Relaxed structures: Fd-3m Ag2MoO4(111) on Cccm SrGa2Te4(110)

2 cells of Ag2MoO4(111) on 1 of SrGa2Te4(110), with [1-10] along [1-10]; the film is strained by +3.5% and +3.1% in the plane and −4.4% along its normal. The learned potential PET-MAD placed the film on the substrate, for up to three pairs of terminations. DFT then relaxed up to 6 Å on each side of the interface, with the rest of the substrate held and the rest of the film rigid, and the same atoms of each slab alone.

The interface (32 Ag, 16 Ga, 16 Mo, 64 O, 8 Sr and 32 Te atoms), relaxed in r2SCAN+rVV10:
168
Lattice="6.7384 0 0 0 11.715 0 0 0 60.48" pbc="T T F"
Te 1.869 1.931 7.899
Te 3.309 6.073 8.826
Ga 0.718 0.594 9.572
Ga 1.041 5.938 9.767
Te 4.955 0.034 10
Sr 3.343 3.017 10.682
Te 6.688 3.875 10.874
Te 6.698 7.962 10.957
Sr 3.357 8.728 11.03
Te 1.812 0.013 11.886
Ga 5.89 5.867 12.434
Ga 5.971 11.713 12.461
Te 3.276 5.843 12.772
Te 5.017 2.04 13.833
Te 5.017 9.675 13.833
Te 6.737 5.857 14.911
Ga 4.105 0 15.239
Ga 4.097 5.857 15.253
Te 1.543 0 15.8
Sr 6.709 2.929 16.747
Te 3.339 3.817 16.747
Te 3.339 7.897 16.747
Sr 6.709 8.786 16.747
Te 5.136 0 17.693
Ga 2.582 5.857 18.241
Ga 2.574 0 18.255
Te 6.68 5.857 18.583
Te 1.662 2.04 19.66
Te 1.662 9.675 19.66
Te 3.383 5.857 20.738
Ga 0.751 0 21.066
Ga 0.743 5.857 21.08
Te 4.927 0 21.627
Sr 3.354 2.929 22.574
Te 6.723 3.817 22.574
Te 6.723 7.897 22.574
Sr 3.354 8.786 22.574
Te 1.781 0 23.521
Ga 5.958 0 24.081
Ga 5.966 5.857 24.068
Te 3.326 5.857 24.41
Te 5.046 2.04 25.487
Te 5.046 9.675 25.487
Te 6.662 5.84 26.616
Ga 4.105 0.007 26.812
Ga 4.006 5.87 26.967
Te 1.61 11.657 27.526
Te 3.35 3.667 28.173
Sr 0.045 2.89 28.336
Sr 0.005 8.691 28.388
Te 3.183 7.55 28.831
Te 5.277 11.642 29.201
Ga 2.783 0.049 29.905
Ga 2.631 5.307 30.17
O 2.638 1.852 30.533
O 6.021 8.126 30.501
Te 0.194 4.932 31.068
O 3.619 4.446 31.605
Te 1.721 10.252 31.643
Ag 6.417 0.358 31.793
Mo 3.376 2.679 31.953
Mo 5.423 8.417 32.131
O 4.937 10.117 32.258
O 4.922 1.949 32.364
O 4.044 7.345 32.49
O 2.279 2.431 33.259
O 6.711 8.094 33.303
Ag 6.67 3.326 33.372
Ag 1.008 5.882 33.554
Ag 4.568 5.458 33.882
Ag 2.57 8.628 33.87
Ag 4.075 11.252 34.001
Ag 1.125 11.391 34.029
O 6.062 0.571 35.13
O 4.002 3.544 35.141
O 2.642 6.449 35.116
O 4.71 9.117 35.126
O 2.77 0.833 35.331
O 1.041 3.31 35.37
O 6.183 6.574 35.375
O 0.929 9.294 35.438
Mo 2.624 2.579 35.722
Mo 6.18 8.332 35.723
Ag 5.985 4.455 36.453
Ag 2.751 10.338 36.538
Mo 6.034 0.603 36.915
Mo 2.665 6.461 36.915
O 6.071 2.286 37.491
O 2.694 2.539 37.507
O 1.222 5.591 37.49
O 4.1 5.629 37.52
O 2.702 8.144 37.491
O 6.063 8.397 37.507
O 4.591 11.448 37.49
O 0.731 11.486 37.52
Ag 2.684 0.595 38.866
Ag 0.998 3.523 38.86
Ag 4.367 3.524 38.864
Ag 6.053 6.453 38.866
Ag 0.997 9.382 38.864
Ag 4.368 9.381 38.86
O 4.632 1.417 40.215
O 0.773 1.457 40.237
O 6.044 4.503 40.219
O 2.664 4.757 40.236
O 1.263 7.274 40.215
O 4.142 7.314 40.237
O 2.675 10.361 40.219
O 6.033 10.614 40.236
Mo 6.071 0.583 40.811
Mo 2.702 6.441 40.811
Ag 2.68 2.549 41.414
Ag 6.05 8.406 41.414
Mo 6.034 4.508 42.013
Mo 2.665 10.366 42.013
O 2.702 0.334 42.589
O 6.063 0.587 42.605
O 4.591 3.638 42.588
O 0.731 3.676 42.618
O 6.071 6.191 42.589
O 2.694 6.444 42.605
O 1.222 9.496 42.588
O 4.1 9.534 42.618
Ag 0.997 1.572 43.962
Ag 4.368 1.571 43.958
Ag 2.684 4.5 43.964
Ag 0.998 7.429 43.958
Ag 4.367 7.429 43.962
Ag 6.053 10.358 43.964
O 2.675 2.551 45.317
O 6.033 2.804 45.334
O 4.632 5.322 45.313
O 0.773 5.362 45.335
O 6.044 8.408 45.317
O 2.664 8.662 45.334
O 1.263 11.179 45.313
O 4.142 11.22 45.335
Mo 6.071 4.488 45.909
Mo 2.702 10.345 45.909
Ag 6 0.616 46.318
Ag 2.742 6.426 46.29
Mo 2.574 2.607 47.11
Mo 6.104 8.338 47.106
O 1.098 1.597 47.476
O 2.655 4.356 47.494
O 0.858 7.533 47.521
O 4.011 1.787 47.673
O 6.134 4.467 47.676
O 2.768 10.319 47.681
O 4.719 7.417 47.771
O 6.138 9.994 47.762
Ag 2.859 8.032 48.803
Ag 4.84 11.374 48.825
Ag 6.378 2.3 49.018
Ag 1.157 11.4 49.023
Ag 1.436 5.346 49.105
Ag 4.715 5.389 49.3
O 2.002 2.925 49.594
O 6.705 6.593 50.171
O 1.462 9.246 50.161
O 3.393 0.425 50.293
O 4.816 3.169 50.251
Mo 3.31 2.231 50.601
Ag 3.512 9.805 50.9
Mo 0.248 8.151 51.039
O 5.457 9.019 51.184
O 2.892 2.468 52.22
O 0.875 7.82 52.578

The strained slab of Fd-3m Ag2MoO4(111) alone (32 Ag, 16 Mo and 64 O atoms), relaxed in r2SCAN+rVV10:
112
Lattice="6.7384 0 0 0 11.715 0 0 0 35.84" pbc="T T F"
O 5.833 8.789 6.83
O 2.625 3.018 7.118
Mo 5.745 9.207 8.461
Ag 5.852 0.943 8.56
O 5.048 2.872 8.672
Mo 3.239 3.285 8.667
O 6.719 10.753 8.741
O 4.017 9.5 8.877
O 2.939 5.006 9.125
O 6.434 7.878 9.437
O 2.319 2.218 9.754
Ag 1.065 6.094 9.872
Ag 6.438 3.262 10.289
Ag 2.516 8.855 10.298
Ag 1.317 11.594 10.293
Ag 4.626 5.697 10.413
Ag 4.202 11.285 10.522
O 6.042 0.606 11.603
O 2.682 6.554 11.613
O 4.718 9.185 11.647
O 4.077 3.364 11.653
O 0.896 9.161 11.726
O 1.153 3.462 11.826
O 6.107 6.562 11.79
O 2.67 0.728 11.872
Mo 2.631 2.519 12.184
Mo 6.139 8.314 12.197
Ag 5.983 4.472 12.99
Ag 2.691 10.311 13.01
Mo 6.039 0.616 13.388
Mo 2.67 6.473 13.388
O 6.076 2.299 13.963
O 2.699 2.552 13.979
O 1.227 5.603 13.962
O 4.105 5.641 13.992
O 2.707 8.156 13.963
O 6.068 8.409 13.979
O 0.736 11.498 13.992
O 4.596 11.461 13.962
Ag 2.689 0.608 15.338
Ag 1.003 3.536 15.332
Ag 4.371 3.537 15.336
Ag 6.058 6.465 15.338
Ag 1.002 9.394 15.336
Ag 4.372 9.393 15.332
O 4.637 1.429 16.687
O 0.778 1.469 16.709
O 6.049 4.516 16.692
O 2.669 4.769 16.708
O 1.268 7.286 16.687
O 4.147 7.327 16.709
O 2.679 10.373 16.692
O 6.038 10.627 16.708
Mo 6.076 0.595 17.283
Mo 2.707 6.453 17.283
Ag 2.685 2.561 17.887
Ag 6.054 8.419 17.887
Mo 6.039 4.521 18.486
Mo 2.67 10.378 18.486
O 2.707 0.346 19.061
O 6.068 0.599 19.077
O 0.736 3.688 19.09
O 4.596 3.651 19.06
O 6.076 6.204 19.061
O 2.699 6.457 19.077
O 1.227 9.508 19.06
O 4.105 9.546 19.09
Ag 1.002 1.584 20.434
Ag 4.372 1.583 20.43
Ag 2.689 4.513 20.436
Ag 1.003 7.441 20.43
Ag 4.371 7.441 20.434
Ag 6.058 10.37 20.436
O 2.679 2.563 21.79
O 6.038 2.817 21.806
O 4.637 5.334 21.785
O 0.778 5.374 21.807
O 6.049 8.421 21.79
O 2.669 8.674 21.806
O 1.268 11.191 21.785
O 4.147 11.232 21.807
Mo 6.076 4.5 22.381
Mo 2.707 10.358 22.381
Ag 6.005 0.628 22.79
Ag 2.746 6.439 22.762
Mo 2.579 2.619 23.582
Mo 6.109 8.35 23.578
O 1.103 1.609 23.948
O 2.66 4.368 23.966
O 0.863 7.545 23.993
O 4.016 1.799 24.145
O 6.139 4.48 24.148
O 4.724 7.429 24.243
O 6.142 10.006 24.234
O 2.773 10.332 24.154
Ag 2.864 8.044 25.276
Ag 4.845 11.387 25.298
Ag 6.383 2.312 25.49
Ag 1.161 11.413 25.495
Ag 1.441 5.359 25.577
Ag 4.72 5.401 25.773
O 2.007 2.938 26.066
O 6.71 6.606 26.643
O 1.467 9.258 26.634
O 4.821 3.181 26.723
O 3.398 0.438 26.765
Mo 3.315 2.244 27.074
Ag 3.517 9.817 27.373
Mo 0.253 8.164 27.512
O 5.462 9.031 27.656
O 2.897 2.48 28.693
O 0.88 7.832 29.05

The interface (32 Ag, 16 Ga, 16 Mo, 64 O, 8 Sr and 32 Te atoms), relaxed in r2SCAN+rVV10:
168
Lattice="6.7384 0 0 0 11.715 0 0 0 60.48" pbc="T T F"
Te 3.03 3.853 7.463
Te 5.163 11.539 8.342
Sr 6.186 2.881 8.422
Ga 2.303 5.272 9.346
Te 6.57 5.973 9.599
Ga 3.248 11.635 9.878
Te 1.751 1.942 10.715
Te 1.776 9.649 10.658
Te 3.333 5.798 11.677
Ga 0.673 5.866 12.086
Ga 0.767 11.607 12.061
Te 4.946 11.703 12.62
Sr 3.324 2.929 13.587
Te 6.694 3.817 13.587
Te 6.694 7.897 13.587
Sr 3.324 8.786 13.587
Te 1.751 0 14.534
Ga 5.928 0 15.095
Ga 5.936 5.857 15.082
Te 3.296 5.857 15.423
Te 5.017 2.04 16.501
Te 5.017 9.675 16.501
Te 6.737 5.857 17.579
Ga 4.105 0 17.907
Ga 4.097 5.857 17.92
Te 1.543 0 18.468
Sr 6.709 2.929 19.415
Te 3.339 3.817 19.415
Te 3.339 7.897 19.415
Sr 6.709 8.786 19.415
Te 5.136 0 20.361
Ga 2.574 0 20.922
Ga 2.582 5.857 20.909
Te 6.68 5.857 21.25
Te 1.662 2.04 22.328
Te 1.662 9.675 22.328
Te 3.383 5.857 23.406
Ga 0.751 0 23.734
Ga 0.743 5.857 23.747
Te 4.927 0 24.295
Sr 3.354 2.929 25.241
Te 6.723 3.817 25.241
Te 6.723 7.897 25.241
Sr 3.354 8.786 25.241
Te 1.806 0.012 26.134
Ga 5.99 0.088 26.711
Ga 6.025 5.87 26.847
Te 3.349 5.937 27.244
Te 5.096 9.617 27.943
Te 5.102 2.052 28.167
Ga 4.086 11.64 29.252
Te 6.734 5.803 29.434
Te 1.597 0.072 29.73
Ga 4.151 6.016 29.734
O 3.353 4.556 30.649
Sr 0.206 8.997 30.631
O 5.26 11.273 30.796
Te 3.556 8.154 31.448
Ag 2.383 0.844 32.068
Mo 3.485 4.296 32.427
Mo 5.641 11.486 32.529
O 6.398 1.351 32.773
O 3.555 2.575 32.832
O 4.955 5.116 32.926
O 6.684 10.085 32.896
O 2.081 4.959 33.276
O 4.093 11.39 33.361
Ag 2.245 7.304 33.644
Ag 5.001 7.769 33.841
Ag 2.401 10.108 34.011
Ag 6.528 4.55 34.269
Ag 1.096 1.871 34.367
Ag 4.803 1.999 34.766
O 6.132 0.284 35.428
O 4.127 4.009 35.544
O 2.722 0.832 35.582
O 6.109 6.669 35.576
O 4.823 9.43 35.62
O 2.534 6.455 35.703
O 0.984 9.603 35.687
O 1.216 3.759 35.764
Mo 2.66 4.755 36.172
Mo 6.202 10.384 36.161
Ag 2.85 8.594 36.813
Ag 6.148 2.762 37.058
Mo 2.777 0.799 37.354
Mo 6.146 6.657 37.354
O 4.22 1.669 37.928
O 2.748 4.721 37.945
O 6.109 4.974 37.929
O 0.851 7.527 37.928
O 6.117 10.578 37.945
O 2.74 10.831 37.929
O 1.342 1.631 37.958
O 4.711 7.489 37.958
Ag 6.127 0.807 39.304
Ag 1.075 3.736 39.302
Ag 4.444 3.737 39.298
Ag 2.758 6.665 39.304
Ag 1.074 9.594 39.298
Ag 4.445 9.593 39.302
O 2.778 2.503 40.674
O 6.137 2.757 40.658
O 0.81 5.844 40.653
O 4.669 5.803 40.675
O 6.147 8.361 40.674
O 2.768 8.614 40.658
O 1.3 11.661 40.675
O 4.179 11.701 40.653
Mo 2.74 0.82 41.249
Mo 6.109 6.677 41.249
Ag 2.761 4.711 41.853
Ag 6.131 10.569 41.853
Mo 6.146 2.752 42.452
Mo 2.777 8.609 42.452
O 2.748 0.816 43.043
O 6.109 1.069 43.027
O 0.851 3.622 43.026
O 6.117 6.673 43.043
O 2.74 6.926 43.027
O 4.22 9.479 43.026
O 4.711 3.584 43.056
O 1.342 9.442 43.056
Ag 2.758 2.76 44.402
Ag 1.074 5.689 44.396
Ag 4.445 5.689 44.4
Ag 6.127 8.617 44.402
Ag 1.075 11.546 44.4
Ag 4.444 11.547 44.396
O 0.81 1.939 45.751
O 4.669 1.898 45.773
O 6.147 4.456 45.772
O 2.768 4.709 45.756
O 1.3 7.756 45.773
O 4.179 7.796 45.751
O 2.778 10.313 45.772
O 6.137 10.567 45.756
Mo 6.109 2.772 46.347
Mo 2.74 8.63 46.347
Ag 6.07 6.691 46.728
Ag 2.812 0.787 46.756
Mo 2.707 4.78 47.544
Mo 6.238 10.511 47.548
O 6.156 8.761 47.932
O 0.975 11.521 47.914
O 1.215 5.585 47.959
O 6.043 2.798 48.12
O 2.677 8.65 48.114
O 4.8 11.331 48.111
O 2.674 3.124 48.2
O 4.092 5.701 48.209
Ag 5.952 5.086 49.242
Ag 3.971 1.743 49.264
Ag 0.916 1.717 49.461
Ag 0.637 7.771 49.543
Ag 2.433 10.818 49.456
Ag 4.096 7.729 49.739
O 0.071 10.192 50.032
O 0.611 3.872 50.6
O 2.106 6.524 50.609
O 5.418 0.978 50.731
O 3.995 9.949 50.689
Mo 5.501 10.886 51.04
Ag 5.299 3.312 51.339
Mo 1.825 4.966 51.478
O 3.354 4.099 51.622
O 5.919 10.65 52.659
O 1.198 5.298 53.016

The interface (32 Ag, 16 Ga, 16 Mo, 64 O, 8 Sr and 32 Te atoms), relaxed in r2SCAN+rVV10:
168
Lattice="6.7384 0 0 0 11.715 0 0 0 60.48" pbc="T T F"
Te 3.03 3.853 7.837
Te 5.163 11.539 8.716
Sr 6.186 2.881 8.796
Ga 2.303 5.272 9.72
Te 6.57 5.973 9.973
Ga 3.248 11.635 10.252
Te 1.776 9.649 11.032
Te 1.751 1.942 11.089
Te 3.333 5.798 12.051
Ga 0.767 11.607 12.436
Ga 0.673 5.866 12.46
Te 4.946 11.703 12.994
Sr 3.324 2.929 13.962
Te 6.694 3.817 13.962
Te 6.694 7.897 13.962
Sr 3.324 8.786 13.962
Te 1.751 0 14.908
Ga 5.928 0 15.469
Ga 5.936 5.857 15.456
Te 3.296 5.857 15.798
Te 5.017 2.04 16.875
Te 5.017 9.675 16.875
Te 6.737 5.857 17.953
Ga 4.105 0 18.281
Ga 4.097 5.857 18.294
Te 1.543 0 18.842
Sr 6.709 2.929 19.789
Te 3.339 3.817 19.789
Te 3.339 7.897 19.789
Sr 6.709 8.786 19.789
Te 5.136 0 20.735
Ga 2.574 0 21.296
Ga 2.582 5.857 21.283
Te 6.68 5.857 21.625
Te 1.662 2.04 22.702
Te 1.662 9.675 22.702
Te 3.383 5.857 23.78
Ga 0.751 0 24.108
Ga 0.743 5.857 24.122
Te 4.927 0 24.669
Sr 3.354 2.929 25.616
Te 6.723 3.817 25.616
Te 6.723 7.897 25.616
Sr 3.354 8.786 25.616
Te 1.724 0.029 26.565
Ga 5.991 5.832 27.124
Ga 5.895 0.109 27.162
Te 3.343 5.862 27.418
Te 4.934 2.119 28.593
Te 4.932 9.813 28.572
Ga 3.497 0.123 29.372
Te 0.104 6.176 29.633
Ga 4.282 6.582 29.724
Te 1.236 0.319 30.5
Te 3.136 7.957 31.368
Ag 6.581 4.728 31.86
Sr 6.283 9.187 31.873
Ag 1.649 2.352 32.113
Ag 2.949 10.916 32.247
O 3.62 1.471 33.222
O 5.257 3.858 33.419
O 1.649 4.113 33.365
O 4.742 10.223 33.439
O 6.456 1.209 33.549
O 6.373 7.304 33.484
O 1.394 9.381 33.621
Mo 5.039 2.185 33.983
O 2.421 6.741 34.184
Mo 1.083 7.818 34.428
Ag 4.691 6.086 34.518
Ag 1.353 0.298 34.671
Mo 1.614 4.307 35.144
Mo 4.496 10.186 35.228
O 0.312 5.422 35.6
O 3.054 11.125 35.737
O 4.769 2.17 35.751
O 1.242 2.722 35.829
O 4.334 8.521 35.763
O 3.179 4.804 35.861
O 5.933 10.876 35.958
O 0.917 8.189 36.179
Ag 6.369 1.306 37.178
Ag 2.962 1.477 37.211
Ag 4.854 4.165 37.209
Ag 6.007 7.071 37.2
Ag 2.867 7.177 37.247
Ag 1.199 10.186 37.29
O 4.544 0.133 38.618
O 1.186 0.386 38.602
O 2.653 3.432 38.62
O 6.512 3.473 38.598
O 1.175 5.99 38.618
O 4.555 6.244 38.602
O 3.143 9.33 38.598
O 6.022 9.29 38.62
Mo 1.213 4.306 39.194
Mo 4.582 10.164 39.194
Ag 4.561 2.34 39.797
Ag 1.192 8.198 39.797
Mo 1.176 0.381 40.396
Mo 4.545 6.239 40.396
O 2.612 1.213 41.001
O 6.472 1.251 40.97
O 1.205 4.303 40.988
O 4.582 4.556 40.972
O 3.103 7.109 40.97
O 5.981 7.071 41.001
O 4.574 10.16 40.988
O 1.213 10.413 40.972
Ag 4.565 0.389 42.347
Ag 2.878 3.318 42.345
Ag 6.248 3.318 42.341
Ag 1.196 6.247 42.347
Ag 2.879 9.176 42.341
Ag 6.247 9.175 42.345
O 1.175 2.085 43.716
O 4.555 2.339 43.7
O 3.143 5.425 43.696
O 6.022 5.385 43.718
O 4.544 7.943 43.716
O 1.186 8.196 43.7
O 2.653 11.242 43.718
O 6.512 11.283 43.696
Mo 1.213 0.401 44.292
Mo 4.582 6.259 44.292
Ag 1.192 4.293 44.895
Ag 4.561 10.15 44.895
Mo 4.545 2.334 45.494
Mo 1.176 8.191 45.494
O 1.205 0.398 46.086
O 4.582 0.65 46.069
O 3.103 3.204 46.069
O 5.981 3.166 46.099
O 4.574 6.255 46.086
O 1.213 6.508 46.069
O 2.612 9.023 46.099
O 6.472 9.061 46.069
Ag 4.578 8.29 47.346
Ag 6.246 11.13 47.374
Ag 1.533 2.6 47.525
Ag 2.869 5.198 47.538
Ag 6.647 5.229 47.491
Ag 2.831 11.294 47.497
O 2.671 7.315 48.533
O 3.865 1.727 48.679
O 4.855 4.407 48.718
O 4.512 10.283 48.725
O 6.404 7.358 48.755
O 1.204 9.797 48.793
O 0.008 2.123 48.997
Mo 1.229 8.081 49.273
Mo 5.098 2.761 49.371
Ag 1.007 0.178 49.716
O 1.226 5.141 49.819
Ag 4.514 6.696 49.918
Mo 4.482 10.543 50.514
O 5.785 11.605 50.926
O 1.403 7.985 50.996
O 2.931 11.284 51.018
O 4.813 2.841 51.112
O 4.699 8.992 51.334
Ag 2.616 1.585 51.504
Mo 1.685 5.09 51.513
O 3.314 5.78 51.698
O 1.778 3.408 51.99
Ag 5.327 4.8 52.015
Ag 6.074 7.612 52.113
O 0.429 5.82 52.617

The strained slab of Fd-3m Ag2MoO4(111) alone (32 Ag, 16 Mo and 64 O atoms), relaxed in r2SCAN+rVV10:
112
Lattice="6.7384 0 0 0 11.715 0 0 0 33.6" pbc="T T F"
O 3.809 0.761 6.531
Ag 2.652 10.715 7.007
Ag 1.968 1.819 7.132
O 5.128 3.171 7.142
O 6.673 0.806 7.5
Ag 5.9 5.026 7.627
Mo 5.04 1.497 7.654
O 1.308 9.285 7.769
O 1.412 3.775 8
O 6.242 7.041 8.107
O 4.744 10.311 8.142
O 2.362 6.664 8.241
Mo 1.064 7.755 8.616
Ag 1.145 11.641 9.23
O 4.554 1.468 9.345
Ag 4.329 6.386 9.464
Mo 1.669 3.876 9.742
Mo 4.55 10.205 9.863
O 3.335 4.456 10.153
O 4.51 8.486 10.338
O 1.373 2.248 10.415
O 0.444 4.95 10.396
O 1.088 8.06 10.398
O 2.983 10.945 10.364
O 5.987 10.961 10.613
Ag 3.197 1.383 11.632
Ag 6.174 1.398 11.578
Ag 4.901 4.028 11.607
Ag 6.158 7.013 11.626
Ag 2.812 7.221 11.775
Ag 1.181 10.036 11.786
O 1.172 0.361 13.041
O 6.499 3.447 13.037
O 4.541 6.218 13.041
O 3.13 9.305 13.037
O 4.531 0.107 13.058
O 2.64 3.407 13.059
O 1.161 5.965 13.058
O 6.009 9.265 13.059
Mo 1.199 4.281 13.633
Mo 4.569 10.139 13.633
Ag 4.547 2.315 14.237
Ag 1.178 8.172 14.237
Mo 1.163 0.356 14.836
Mo 4.532 6.213 14.836
O 2.598 1.188 15.44
O 6.458 1.226 15.41
O 1.191 4.277 15.427
O 4.569 4.53 15.411
O 5.967 7.045 15.44
O 3.089 7.083 15.41
O 4.561 10.135 15.427
O 1.199 10.388 15.411
Ag 4.551 0.364 16.786
Ag 2.864 3.292 16.785
Ag 6.235 3.293 16.78
Ag 1.182 6.221 16.786
Ag 6.234 9.15 16.785
Ag 2.865 9.15 16.78
O 4.541 2.313 18.14
O 3.13 5.4 18.136
O 1.172 8.171 18.14
O 6.499 11.258 18.136
O 1.161 2.06 18.156
O 6.009 5.36 18.157
O 4.531 7.917 18.156
O 2.64 11.217 18.157
Mo 1.199 0.376 18.732
Mo 4.569 6.234 18.732
Ag 1.178 4.268 19.335
Ag 4.547 10.125 19.335
Mo 4.532 2.308 19.934
Mo 1.163 8.166 19.934
O 1.191 0.372 20.526
O 4.569 0.625 20.509
O 5.967 3.14 20.538
O 3.089 3.178 20.508
O 4.561 6.23 20.526
O 1.199 6.483 20.509
O 2.598 8.998 20.538
O 6.458 9.036 20.508
Ag 4.565 8.265 21.785
Ag 6.232 11.105 21.814
Ag 6.633 5.204 21.93
Ag 2.817 11.269 21.936
Ag 1.519 2.574 21.965
Ag 2.855 5.173 21.978
O 2.657 7.29 22.972
O 3.852 1.701 23.118
O 4.841 4.381 23.157
O 6.39 7.332 23.195
O 1.191 9.771 23.233
O 4.499 10.257 23.165
O 6.733 2.098 23.436
Mo 1.215 8.056 23.713
Mo 5.084 2.736 23.811
Ag 0.993 0.153 24.155
O 1.213 5.115 24.259
Ag 4.5 6.67 24.358
Mo 4.468 10.518 24.954
O 1.39 7.96 25.436
O 5.772 11.58 25.366
O 2.918 11.259 25.458
O 4.8 2.816 25.551
O 4.685 8.967 25.774
Ag 2.602 1.56 25.944
Mo 1.672 5.064 25.953
O 3.301 5.755 26.137
O 1.765 3.383 26.43
Ag 5.313 4.775 26.454
Ag 6.06 7.586 26.552
O 0.416 5.794 27.057
